Relaxed surfaces of Co2AlGe (Fm-3m)

Miller indices refer to the conventional cell with roughly a = 5.7 Å. A slab's termination, or an adsorbate's site, needn't be the most stable one. Unless it was free, the lattice is the bulk crystal's, which may come from another functional.

A (110) slab (5 Al, 10 Co and 5 Ge atoms, net moment 2.4 μB), relaxed in RPBE:
20
Lattice="4.0939 0 0 0 5.7897 0 0 0 22.2078" pbc="T T F"
Al 0 0 6.878
Ge 0 2.895 6.86
Co 2.047 1.501 7.136
Co 2.047 4.289 7.136
Ge 2.047 0 9.014
Co 0 1.447 9.119
Al 2.047 2.895 9.08
Co 0 4.343 9.119
Al 0 0 11.104
Co 2.047 1.434 11.104
Ge 0 2.895 11.104
Co 2.047 4.356 11.104
Co 0 1.447 13.089
Al 2.047 2.895 13.128
Co 0 4.343 13.089
Ge 2.047 0 13.194
Co 2.047 1.501 15.072
Co 2.047 4.289 15.072
Al 0 0 15.329
Ge 0 2.895 15.348

A (110) slab with O added as an adsorbate (10 Al, 20 Co, 10 Ge and 1 O atoms, net moment 4.7 μB), relaxed in RPBE with the first 24 atoms held:
41
Lattice="4.0939 5.7897 0 -4.0939 5.7897 0 0 0 22.2078" pbc="T T F"
Al 0 0 5.628
Ge 0 2.895 5.61
Al 0 5.79 5.628
Ge 0 8.684 5.61
Co -2.047 4.289 5.886
Co 2.047 4.289 5.886
Co -2.047 7.29 5.886
Co 2.047 7.29 5.886
Al -2.047 2.895 7.83
Al 2.047 2.895 7.83
Ge -2.047 5.79 7.764
Ge 2.047 5.79 7.764
Co 0 1.447 7.869
Co 0 4.343 7.869
Co 0 7.237 7.869
Co 0 10.132 7.869
Al 0 0 9.854
Ge 0 2.895 9.854
Co -2.047 4.356 9.854
Co 2.047 4.356 9.854
Al 0 5.79 9.854
Co -2.047 7.223 9.854
Co 2.047 7.223 9.854
Ge 0 8.684 9.854
Co 0.007 1.423 11.875
Al -2.021 2.96 11.885
Co 0.052 4.324 11.865
Ge -2.023 5.79 11.871
Ge 2.072 5.789 11.937
Co 0.053 7.256 11.864
Al -2.02 8.62 11.884
Co 0.007 10.157 11.872
Co 2.117 4.152 13.808
Co 2.12 7.425 13.807
Co -1.849 4.501 13.881
Co -1.855 7.086 13.883
Al 0.281 5.79 14.045
Ge 0.064 2.918 14.07
Al 3.893 5.787 14.144
Ge 0.062 8.661 14.068
O -2.753 5.79 15.026

A (110) slab with O added as an adsorbate (10 Al, 20 Co, 10 Ge and 1 O atoms, net moment 6.9 μB), relaxed in RPBE with the first 24 atoms held:
41
Lattice="4.0939 5.7897 0 -4.0939 5.7897 0 0 0 22.2078" pbc="T T F"
Al 0 0 5.628
Ge 0 2.895 5.61
Al 0 5.79 5.628
Ge 0 8.684 5.61
Co -2.047 4.289 5.886
Co 2.047 4.289 5.886
Co -2.047 7.29 5.886
Co 2.047 7.29 5.886
Al -2.047 2.895 7.83
Al 2.047 2.895 7.83
Ge -2.047 5.79 7.764
Ge 2.047 5.79 7.764
Co 0 1.447 7.869
Co 0 4.343 7.869
Co 0 7.237 7.869
Co 0 10.132 7.869
Al 0 0 9.854
Ge 0 2.895 9.854
Co -2.047 4.356 9.854
Co 2.047 4.356 9.854
Al 0 5.79 9.854
Co -2.047 7.223 9.854
Co 2.047 7.223 9.854
Ge 0 8.684 9.854
Co 0.001 1.42 11.88
Al -2.042 2.939 11.885
Co 0.015 4.324 11.855
Ge -2.036 5.79 11.892
Ge 2.05 5.79 11.92
Co 0.015 7.255 11.855
Al -2.042 8.64 11.885
Co 0.001 10.159 11.88
Co 2.071 4.203 13.8
Co 2.071 7.376 13.8
Co -1.929 4.415 13.896
Co -1.929 7.164 13.896
Al 0.202 5.79 13.992
Ge 0.026 2.903 14.084
Ge 0.026 8.677 14.084
Al 3.864 5.79 14.176
O -2.768 5.79 15.018
